Relaxed point defects in Si4NAlC4 (R3m)

Each is one defect in a periodic cell, named by the atoms that it adds and removes. Nearby atoms may have rearranged, and its site needn't be the most stable one. Unless it was free, the lattice is the bulk crystal's, which may come from another functional.

Al in place of one Si atom (Al26C100N25Si99, charge -1), relaxed in r2SCAN+rVV10:
250
Lattice="-15.3837 0 0 -7.6918 -13.3227 0 -7.6918 -4.4409 12.6073" pbc="T T T"
N -19.995 -13.324 1.757
N -16.919 -13.324 1.758
N -13.849 -13.324 1.758
N -10.773 -13.323 1.757
N -21.536 -10.655 1.757
N -18.46 -10.658 1.757
N -15.384 -10.658 1.757
N -12.307 -10.658 1.757
N -9.232 -10.655 1.757
N -19.999 -7.99 1.758
N -16.922 -7.993 1.757
N -13.845 -7.994 1.757
N -10.769 -7.99 1.758
N -7.692 -7.992 1.757
N -18.464 -5.331 1.758
N -15.384 -5.329 1.757
N -12.304 -5.331 1.758
N -9.23 -5.329 1.757
N -6.154 -5.329 1.757
N -16.925 -2.668 1.757
N -13.843 -2.668 1.757
N -10.767 -2.665 1.757
N -7.692 -2.665 1.757
N -4.616 -2.665 1.757
N -23.076 -13.323 1.855
Al -7.692 -11.56 2.485
Al -20.005 -11.55 2.474
Al -16.924 -11.547 2.477
Al -13.844 -11.547 2.477
Al -10.763 -11.55 2.474
Al -18.462 -8.883 2.477
Al -15.384 -8.882 2.478
Al -12.306 -8.883 2.477
Al -9.23 -8.887 2.475
Al -6.154 -8.887 2.475
Al -16.922 -6.215 2.477
Al -13.846 -6.215 2.477
Al -10.768 -6.217 2.481
Al -7.692 -6.219 2.478
Al -4.616 -6.217 2.481
Al -9.232 -3.552 2.478
Al -6.152 -3.552 2.478
Al -15.384 -3.545 2.474
Al -12.311 -3.55 2.475
Al -3.073 -3.55 2.475
Al -13.857 -0.881 2.484
Al -10.773 -0.886 2.476
Al -7.692 -0.889 2.481
Al -4.61 -0.886 2.475
Al -1.527 -0.881 2.485
C -18.459 -14.21 4.44
C -15.384 -14.211 4.442
C -12.308 -14.21 4.44
C -20.001 -11.546 4.442
C -16.922 -11.545 4.44
C -13.845 -11.545 4.44
C -10.767 -11.546 4.442
C -21.537 -8.879 4.44
C -18.461 -8.881 4.44
C -15.384 -8.881 4.441
C -12.307 -8.881 4.44
C -9.23 -8.879 4.44
C -20 -6.215 4.442
C -16.922 -6.216 4.44
C -13.845 -6.216 4.44
C -10.767 -6.215 4.442
C -7.692 -6.215 4.44
C -18.462 -3.552 4.44
C -12.306 -3.552 4.44
C -9.229 -3.552 4.44
C -6.154 -3.552 4.44
C -15.384 -3.549 4.442
C -24.62 -14.213 4.454
C -21.531 -14.213 4.454
C -23.076 -11.537 4.454
Si -23.076 -13.322 5.041
Si -19.999 -13.325 5.045
Si -16.923 -13.323 5.041
Si -13.845 -13.323 5.041
Si -10.768 -13.325 5.045
Si -21.54 -10.656 5.045
Si -18.463 -10.659 5.04
Si -15.384 -10.658 5.04
Si -12.305 -10.659 5.04
Si -9.228 -10.656 5.045
Si -20 -7.993 5.041
Si -16.923 -7.992 5.04
Si -13.844 -7.992 5.04
Si -10.767 -7.993 5.041
Si -7.692 -7.993 5.042
Si -18.461 -5.327 5.041
Si -15.384 -5.326 5.04
Si -12.306 -5.327 5.041
Si -9.229 -5.327 5.046
Si -6.155 -5.327 5.046
Si -16.924 -2.662 5.045
Si -13.843 -2.662 5.045
Si -10.768 -2.664 5.042
Si -7.692 -2.666 5.047
Si -4.615 -2.664 5.042
C -16.922 -13.321 6.946
C -13.846 -13.321 6.946
C -18.46 -10.657 6.948
C -15.384 -10.657 6.947
C -12.307 -10.657 6.948
C -19.998 -7.993 6.946
C -16.922 -7.993 6.947
C -13.845 -7.993 6.947
C -10.77 -7.993 6.946
C -7.692 -7.993 6.948
C -18.459 -5.329 6.946
C -15.384 -5.329 6.948
C -12.308 -5.329 6.946
C -10.768 -2.664 6.948
C -4.615 -2.664 6.948
C -23.076 -13.322 6.954
C -19.997 -13.322 6.953
C -10.771 -13.322 6.953
C -21.536 -10.656 6.953
C -9.231 -10.656 6.953
C -9.23 -5.328 6.951
C -6.154 -5.328 6.951
C -16.923 -2.666 6.953
C -13.844 -2.666 6.953
C -7.692 -2.664 6.951
Si -26.154 -15.1 7.56
Si -23.075 -15.1 7.558
Si -19.997 -15.1 7.56
Si -16.922 -15.098 7.559
Si -13.846 -15.098 7.559
Si -24.615 -12.434 7.558
Si -21.536 -12.434 7.558
Si -18.459 -12.434 7.557
Si -15.384 -12.435 7.556
Si -12.308 -12.434 7.557
Si -23.075 -9.768 7.56
Si -19.998 -9.769 7.557
Si -16.922 -9.77 7.554
Si -13.845 -9.77 7.554
Si -10.769 -9.769 7.557
Si -21.536 -7.105 7.559
Si -18.461 -7.105 7.555
Si -15.384 -7.105 7.554
Si -12.306 -7.105 7.555
Si -9.231 -7.105 7.559
Si -19.998 -4.441 7.559
Si -16.922 -4.442 7.557
Si -13.845 -4.442 7.557
Si -10.769 -4.441 7.559
Si -7.692 -4.441 7.573
C -26.153 -15.1 9.465
C -23.076 -15.101 9.464
C -19.998 -15.1 9.465
C -16.923 -15.094 9.455
C -13.845 -15.094 9.455
C -24.615 -12.434 9.464
C -21.536 -12.434 9.464
C -18.458 -12.431 9.461
C -15.384 -12.432 9.46
C -12.309 -12.431 9.461
C -23.075 -9.769 9.465
C -19.994 -9.771 9.461
C -16.921 -9.77 9.46
C -13.847 -9.769 9.46
C -10.773 -9.771 9.461
C -21.532 -7.109 9.455
C -18.458 -7.107 9.46
C -15.384 -7.107 9.46
C -12.309 -7.107 9.46
C -9.235 -7.109 9.455
C -19.993 -4.443 9.455
C -16.92 -4.445 9.461
C -13.848 -4.445 9.461
C -10.774 -4.443 9.455
C -7.692 -4.441 9.475
Si -29.219 -16.87 10.089
Si -16.932 -16.87 10.089
Si -24.615 -14.212 10.075
Si -21.536 -14.212 10.075
Si -18.458 -14.209 10.077
Si -15.384 -14.213 10.075
Si -12.309 -14.209 10.077
Si -23.075 -11.546 10.075
Si -19.996 -11.546 10.075
Si -16.921 -11.546 10.075
Si -13.847 -11.546 10.075
Si -10.771 -11.546 10.075
Si -21.533 -8.882 10.077
Si -18.459 -8.882 10.075
Si -15.384 -8.882 10.075
Si -12.308 -8.882 10.075
Si -9.234 -8.882 10.077
Si -23.075 -6.229 10.089
Si -20 -6.217 10.075
Si -16.922 -6.22 10.075
Si -13.845 -6.22 10.075
Si -10.767 -6.217 10.075
Si -18.459 -3.557 10.077
Si -15.384 -3.556 10.075
Si -12.308 -3.557 10.077
C -26.134 -16.878 11.986
C -23.075 -16.877 11.985
C -20.017 -16.877 11.986
C -29.152 -16.832 11.957
C -16.999 -16.832 11.957
C -27.683 -14.195 11.986
C -24.611 -14.21 11.985
C -21.54 -14.21 11.985
C -18.468 -14.196 11.986
C -15.384 -14.212 11.983
C -26.153 -11.547 11.985
C -23.075 -11.55 11.985
C -19.998 -11.547 11.985
C -16.922 -11.546 11.986
C -13.845 -11.546 11.986
C -24.624 -8.898 11.986
C -21.527 -8.898 11.986
C -18.459 -8.884 11.986
C -15.383 -8.883 11.986
C -12.308 -8.884 11.986
C -23.075 -6.308 11.957
C -19.998 -6.218 11.983
C -16.92 -6.219 11.986
C -13.847 -6.219 11.986
C -10.769 -6.218 11.983
Si -27.691 -17.752 12.578
Si -18.46 -17.752 12.578
Si -29.218 -15.106 12.578
Si -26.153 -15.1 12.582
Si -23.076 -15.1 12.584
Si -19.999 -15.1 12.582
Si -16.933 -15.106 12.578
Si -24.615 -12.434 12.584
Si -21.536 -12.434 12.584
Si -18.463 -12.433 12.585
Si -15.384 -12.441 12.583
Si -12.304 -12.433 12.585
Si -23.075 -9.77 12.582
Si -19.998 -9.774 12.585
Si -16.922 -9.77 12.585
Si -13.846 -9.77 12.585
Si -10.769 -9.774 12.585
Si -24.603 -7.112 12.578
Si -21.548 -7.112 12.578
Si -18.465 -7.103 12.583
Si -15.384 -7.106 12.585
Si -12.302 -7.103 12.583
Si -16.919 -4.44 12.585
Si -13.849 -4.44 12.585
Al -7.692 -4.442 12.585
